Relaxed structures: V6Ge2P

One point defect at a time was put into V6Ge2P: V vacancy (14-fold site); Ge-on-V antisite (13-fold site); V-on-Ge antisite. The perfect cell has 27 atoms. Its lattice was held, and the atoms relaxed.

V6Ge2P (P31m), relaxed in r2SCAN+D3(BJ):
{"group": "P31m", "cell": {"a": 6.626, "c": 3.102}, "sites": [["Ge", "2b", "1/3", "2/3", 0.0004], ["P", "1a", 0, 0, 0.4995], ["V", "3c", 0, 0.2542, 0.9995], ["V", "3c", 0, 0.6212, 0.5004]]}

A neutral V vacancy (14-fold site) in V6Ge2P (P31m), 27-atom cell, relaxed in r2SCAN:
26
Lattice="6.6592 0 3.1283 3.3296 5.7671 -3.1283 -3.3296 5.7671 3.1283" pbc="T T T"
P 3.292 5.767 -1.555
V 5.017 5.767 -0.085
Ge 6.637 3.872 -0.005
V 2.457 4.315 0.037
V 2.457 7.219 0.037
Ge 6.637 7.663 -0.005
V 1.249 2.197 1.54
V 4.542 3.505 1.525
V 7.501 5.767 1.544
V 4.542 8.029 1.525
V 1.249 9.337 1.54
V 0.943 5.767 1.574
P 3.532 5.767 1.638
V 5.82 1.466 3.11
Ge -0.011 3.877 3.088
V 2.527 4.317 3.128
V 2.527 7.217 3.128
Ge -0.011 7.657 3.088
V 5.82 10.068 3.11
Ge 6.54 3.95 3.161
V -1.651 5.767 3.216
Ge 6.54 7.584 3.161
P 3.504 5.767 4.631
V 4.499 3.479 4.744
V 0.877 5.767 4.693
V 4.499 8.055 4.744

A neutral V vacancy (14-fold site) in V6Ge2P (P31m), 27-atom cell, relaxed in PBEsol:
26
Lattice="6.6349 0 3.0955 3.3174 5.746 -3.0955 -3.3174 5.746 3.0955" pbc="T T T"
P 3.282 5.746 -1.542
V 5.007 5.746 -0.083
Ge 6.616 3.85 -0.015
V 2.445 4.304 0.037
V 2.445 7.188 0.037
Ge 6.616 7.642 -0.015
V 1.224 2.207 1.527
V 4.546 3.508 1.511
V 7.472 5.746 1.516
V 4.546 7.984 1.511
V 1.224 9.285 1.527
V 0.929 5.746 1.574
P 3.526 5.746 1.63
V 5.801 1.461 3.072
Ge -0.019 3.854 3.072
Ge 6.515 3.944 3.127
V 2.503 4.298 3.094
V 2.503 7.193 3.094
Ge 6.515 7.548 3.127
Ge -0.019 7.638 3.072
V 5.801 10.031 3.072
V -1.636 5.746 3.177
V 0.872 5.746 4.646
P 3.506 5.746 4.567
V 4.492 3.472 4.694
V 4.492 8.02 4.694

A neutral V vacancy (14-fold site) in V6Ge2P (P31m), 27-atom cell, relaxed in r2SCAN+D3(BJ):
26
Lattice="6.626 0 3.1023 3.313 5.7383 -3.1023 -3.313 5.7383 3.1023" pbc="T T T"
P 3.279 5.738 -1.543
V 4.999 5.738 -0.081
Ge 6.605 3.852 -0.01
V 2.441 4.291 0.038
V 2.441 7.185 0.038
Ge 6.605 7.625 -0.01
V 1.24 2.197 1.526
V 4.527 3.49 1.513
V 7.46 5.738 1.531
V 4.527 7.987 1.513
V 1.24 9.279 1.526
V 0.934 5.738 1.565
P 3.52 5.738 1.63
V 5.792 1.464 3.084
Ge -0.013 3.855 3.064
Ge 6.5 3.941 3.137
V 2.51 4.291 3.102
V 2.51 7.186 3.102
Ge 6.5 7.536 3.137
Ge -0.013 7.621 3.064
V 5.792 10.013 3.084
V -1.635 5.738 3.186
P 3.492 5.738 4.587
V 4.477 3.457 4.704
V 0.872 5.738 4.653
V 4.477 8.02 4.704

A neutral Ge-on-V antisite (13-fold site) in V6Ge2P (P31m), 27-atom cell, relaxed in r2SCAN:
27
Lattice="6.6592 0 3.1283 3.3296 5.7671 -3.1283 -3.3296 5.7671 3.1283" pbc="T T T"
P 3.556 5.767 -1.49
V 2.487 4.316 -0.009
V 2.487 7.218 -0.009
V 5.18 5.767 0.148
V 0.82 5.767 1.449
V 1.303 2.184 1.546
V 4.548 3.485 1.526
V 4.548 8.049 1.526
V 1.303 9.35 1.546
P 3.377 5.767 1.56
Ge 7.417 5.767 1.73
Ge 3.309 1.989 3.1
Ge -0.007 3.85 3.063
V 2.476 4.329 3.113
V -1.613 5.767 3.069
V 5.093 5.767 3.103
V 2.476 7.205 3.113
Ge -0.007 7.684 3.063
Ge 3.309 9.545 3.1
V 5.762 1.333 3.22
Ge 6.583 3.691 3.169
Ge 6.583 7.843 3.169
V 5.762 10.201 3.22
V 0.761 5.767 4.609
V 4.528 3.601 4.69
P 3.33 5.767 4.681
V 4.528 7.934 4.69

A neutral Ge-on-V antisite (13-fold site) in V6Ge2P (P31m), 27-atom cell, relaxed in PBEsol:
27
Lattice="6.6349 0 3.0955 3.3174 5.746 -3.0955 -3.3174 5.746 3.0955" pbc="T T T"
P 3.515 5.746 -1.495
V 2.464 4.3 -0.021
V 2.464 7.191 -0.021
V 5.145 5.746 0.119
V 1.285 2.181 1.538
V 4.553 3.481 1.521
V 0.82 5.746 1.484
P 3.357 5.746 1.532
V 4.553 8.011 1.521
V 1.285 9.31 1.538
Ge 7.392 5.746 1.658
V -1.601 5.746 3.04
Ge 3.295 1.983 3.067
Ge 6.565 3.71 3.149
Ge -0.01 3.829 3.051
V 2.463 4.312 3.076
V 5.069 5.746 3.054
V 2.463 7.18 3.076
Ge -0.01 7.663 3.051
Ge 6.565 7.782 3.149
Ge 3.295 9.509 3.067
V 5.751 1.364 3.165
V 5.751 10.127 3.165
V 0.786 5.746 4.587
P 3.329 5.746 4.628
V 4.513 3.572 4.655
V 4.513 7.92 4.655

A neutral Ge-on-V antisite (13-fold site) in V6Ge2P (P31m), 27-atom cell, relaxed in r2SCAN+D3(BJ):
27
Lattice="6.626 0 3.1023 3.313 5.7383 -3.1023 -3.313 5.7383 3.1023" pbc="T T T"
P 3.528 5.738 -1.484
V 2.468 4.291 -0.015
V 2.468 7.185 -0.015
V 5.153 5.738 0.138
V 0.808 5.738 1.448
V 1.297 2.176 1.536
V 4.536 3.462 1.517
P 3.358 5.738 1.543
V 4.536 8.014 1.517
V 1.297 9.301 1.536
Ge 7.381 5.738 1.696
Ge -0.008 3.829 3.042
V -1.601 5.738 3.045
Ge -0.008 7.647 3.042
Ge 3.292 1.979 3.078
Ge 6.553 3.682 3.143
V 2.46 4.304 3.086
V 5.07 5.738 3.072
V 2.46 7.173 3.086
Ge 6.553 7.795 3.143
Ge 3.292 9.497 3.078
V 5.735 1.341 3.187
V 5.735 10.136 3.187
V 0.754 5.738 4.587
P 3.315 5.738 4.641
V 4.509 3.577 4.655
V 4.509 7.899 4.655

A neutral V-on-Ge antisite in V6Ge2P (P31m), 27-atom cell, relaxed in r2SCAN:
{"group": "R3", "cell": {"a": 11.534, "c": 9.385}, "sites": [["Ge", "3a", 0, 0, 0.0108], ["Ge", "3a", 0, 0, 0.6636], ["Ge", "9b", 0.0049, 0.3359, 0.67], ["P", "9b", 0.0007, 0.6652, 0.4903], ["V", "3a", 0, 0, 0.3942], ["V", "9b", 0.0807, 0.8426, 0.3252], ["V", "9b", 0.082, 0.8362, 0.654], ["V", "9b", 0.0822, 0.8357, 0.9925], ["V", "9b", 0.1937, 0.4409, 0.1706], ["V", "9b", 0.2048, 0.4583, 0.8402], ["V", "9b", 0.205, 0.0801, 0.8343]]}

A neutral V-on-Ge antisite in V6Ge2P (P31m), 27-atom cell, relaxed in PBEsol:
{"group": "R3", "cell": {"a": 11.492, "c": 9.287}, "sites": [["Ge", "3a", 0, 0, 0.3295], ["Ge", "3a", 0, 0, 0.6745], ["Ge", "9b", 0.0042, 0.336, 0.335], ["P", "9b", 0.0008, 0.6654, 0.1594], ["V", "3a", 0, 0, 0.0588], ["V", "9b", 0.0808, 0.8423, 0.994], ["V", "9b", 0.0824, 0.836, 0.6611], ["V", "9b", 0.0829, 0.8366, 0.3234], ["V", "9b", 0.195, 0.4426, 0.8358], ["V", "9b", 0.2048, 0.079, 0.4992], ["V", "9b", 0.206, 0.4598, 0.5045]]}

A neutral V-on-Ge antisite in V6Ge2P (P31m), 27-atom cell, relaxed in r2SCAN+D3(BJ):
{"group": "R3", "cell": {"a": 11.477, "c": 9.307}, "sites": [["Ge", "3a", 0, 0, 0.3311], ["Ge", "3a", 0, 0, 0.678], ["Ge", "9b", 0.0047, 0.3358, 0.3369], ["P", "9b", 0.0007, 0.6653, 0.1567], ["V", "3a", 0, 0, 0.0607], ["V", "9b", 0.081, 0.8431, 0.9917], ["V", "9b", 0.0823, 0.8362, 0.6589], ["V", "9b", 0.0824, 0.8368, 0.3205], ["V", "9b", 0.1939, 0.4415, 0.8374], ["V", "9b", 0.2046, 0.4584, 0.5068], ["V", "9b", 0.2046, 0.0797, 0.5012]]}
